Relaxed surfaces of NbMnAs (Pnma)

Miller indices refer to the conventional cell with roughly a = 6.4 Å, b = 3.7 Å, c = 7.4 Å. A slab's termination, or an adsorbate's site, needn't be the most stable one. Unless it was free, the lattice is the bulk crystal's, which may come from another functional.

A (112) slab (20 As, 20 Mn and 20 Nb atoms, net moment 2.7 μB), relaxed in r2SCAN:
60
Lattice="7.3631 0 0 3.5371 10.011 0 0 0 25.8738" pbc="T T F"
As 6.182 7.114 7.264
As 1.788 4.798 7.396
Mn 7.599 9.045 7.527
Mn 1.205 2.404 7.841
Mn 3.942 3.61 7.968
Nb 3.771 6.493 8.032
As 3.364 1.23 8.232
Nb 5.977 1.462 8.265
Nb 6.615 4.613 8.349
As 9.874 8.831 8.308
Nb 5.048 9.343 8.476
Mn 8.421 6.816 8.662
Mn 6.037 7.185 9.809
As 7.434 2.769 10.034
As 4.591 5.129 9.971
Nb 2.021 4.598 10.188
Nb 7.869 9.455 10.295
Mn 7.014 0.355 10.429
Mn 2.211 1.605 10.475
Nb 4.828 2.501 10.551
Nb 3.303 7.487 10.671
Mn 6.713 4.872 11.138
As 8.129 6.878 11.102
As 5.323 9.257 11.057
As 2.808 3.176 12.32
Mn 4.2 5.175 12.323
As 5.611 0.776 12.412
Nb 7.61 2.6 12.675
Nb 6.095 7.455 12.814
Mn 8.786 8.438 12.884
Mn 3.882 9.607 12.99
Nb 3.037 0.579 13.06
Nb 8.885 5.434 13.199
As 3.521 7.259 13.461
Mn 4.931 2.86 13.551
As 6.324 4.859 13.554
Mn 2.419 3.163 14.736
As 1.003 1.157 14.772
As 7.346 8.788 14.817
Nb 5.828 0.547 15.202
Nb 4.304 5.533 15.322
Mn 6.921 6.429 15.399
Mn 9.481 7.68 15.445
Nb 4.8 8.59 15.579
Nb 7.111 3.436 15.685
As 9.061 5.265 15.839
As 4.541 2.905 15.903
Mn 3.095 0.849 16.065
Mn 0.711 1.218 17.212
Nb 7.62 8.702 17.398
Nb 2.517 3.421 17.525
Nb 3.155 6.573 17.608
As 5.768 6.805 17.642
As 10.158 9.214 17.566
Nb 5.361 1.541 17.842
Mn 5.19 4.424 17.906
Mn 7.927 5.63 18.033
Mn 5.07 9 18.347
As 7.343 3.237 18.478
As 2.95 0.92 18.61

A (111) slab (16 As, 16 Mn and 16 Nb atoms, net moment 0.9 μB), relaxed in r2SCAN:
48
Lattice="7.3631 0 0 1.7685 8.3986 0 0 0 26.1712" pbc="T T F"
Mn 8.618 8.064 7.332
Mn 4.005 5.159 7.909
Nb 6.093 7.387 7.999
As 3.524 7.575 8.149
As 2.65 3.193 8.215
As 6.309 4.963 8.678
Nb 1.464 5.649 8.741
As 5.566 1.061 8.962
Nb 7.617 2.761 9.096
Mn 4.828 3.272 9.671
Nb 3.026 0.972 9.829
Mn 0.329 0.018 10.033
Mn 7.005 7.234 10.299
Nb 4.371 6.267 10.461
Mn 2.486 3.944 10.655
As 1.789 6.299 11.225
As 1.069 2.032 11.359
Nb 7.117 4.497 11.353
Nb 5.848 1.592 11.732
As 4.592 4.022 11.984
As 5.616 8.184 12.072
Mn 3.189 2.104 12.573
Nb 3.039 8.157 12.737
Mn 7.709 7.207 12.97
Mn 5.249 6.056 13.201
Nb 2.556 5.106 13.435
Mn 0.637 2.76 13.598
As 7.342 5.079 14.099
As 6.597 0.842 14.187
Nb 5.341 3.272 14.439
Nb 4.072 0.368 14.818
As 2.757 2.832 14.813
As 3.806 6.964 14.946
Mn 1.34 0.921 15.517
Nb 8.586 6.996 15.711
Mn 5.953 6.029 15.872
Mn 3.497 4.847 16.138
Nb 8.163 3.892 16.342
Mn 6.361 1.592 16.501
Nb 3.572 2.103 17.075
As 5.623 3.803 17.209
Nb 4.131 7.614 17.43
As 6.649 8.3 17.493
As 1.176 1.671 17.956
As 2.071 5.688 18.022
Nb 6.864 5.875 18.173
Mn 8.952 8.104 18.263
Mn 4.34 5.199 18.839

A (013) slab (20 As, 20 Mn and 20 Nb atoms), relaxed in r2SCAN:
60
Lattice="6.4182 0 0 0 13.3357 0 0 0 24.3099" pbc="T T F"
As 1.674 3.08 7.443
As 1.535 9.748 7.443
Nb 0.23 0.868 7.837
Mn 0.96 5.443 7.776
Nb 2.979 7.536 7.837
Mn 2.249 12.111 7.776
Mn 5.455 3.354 7.913
Mn 4.172 10.022 7.912
As 4.922 5.821 8.033
As 4.705 12.489 8.033
Nb 3.405 1.44 8.6
Nb 6.222 8.108 8.6
Nb 3.02 4.461 9.443
Nb 0.189 11.129 9.443
Mn 0.905 2.554 9.845
Mn 2.304 9.222 9.845
As 1.563 0.115 9.861
As 1.646 6.783 9.861
Mn 5.52 0.418 10.207
Mn 4.107 7.086 10.207
As 4.885 2.797 10.335
As 4.742 9.465 10.334
Nb 6.125 5.179 10.523
Nb 3.502 11.846 10.523
Nb 2.992 1.489 11.67
Nb 0.217 8.157 11.67
As 1.69 3.867 11.791
As 1.519 10.535 11.791
Mn 2.31 6.201 12.091
Mn 0.899 12.869 12.092
Mn 4.108 4.205 12.219
Mn 5.519 10.873 12.218
As 4.728 6.539 12.519
As 4.899 13.207 12.519
Nb 6.202 2.249 12.64
Nb 3.426 8.917 12.64
Nb 0.293 5.228 13.787
Nb 2.916 11.896 13.787
As 1.676 0.941 13.975
As 1.533 7.609 13.975
Mn 2.311 3.32 14.103
Mn 0.898 9.988 14.103
As 4.772 3.623 14.449
As 4.856 10.291 14.449
Mn 4.114 1.184 14.465
Mn 5.514 7.852 14.465
Nb 3.399 5.945 14.867
Nb 6.229 12.613 14.867
Nb 0.196 2.298 15.71
Nb 3.013 8.966 15.71
As 1.496 4.585 16.277
As 1.713 11.253 16.277
Mn 2.246 0.384 16.398
Mn 0.963 7.052 16.397
Nb 3.439 2.87 16.473
Mn 5.458 4.963 16.534
Nb 6.188 9.538 16.473
Mn 4.17 11.631 16.534
As 4.883 0.658 16.867
As 4.744 7.326 16.866
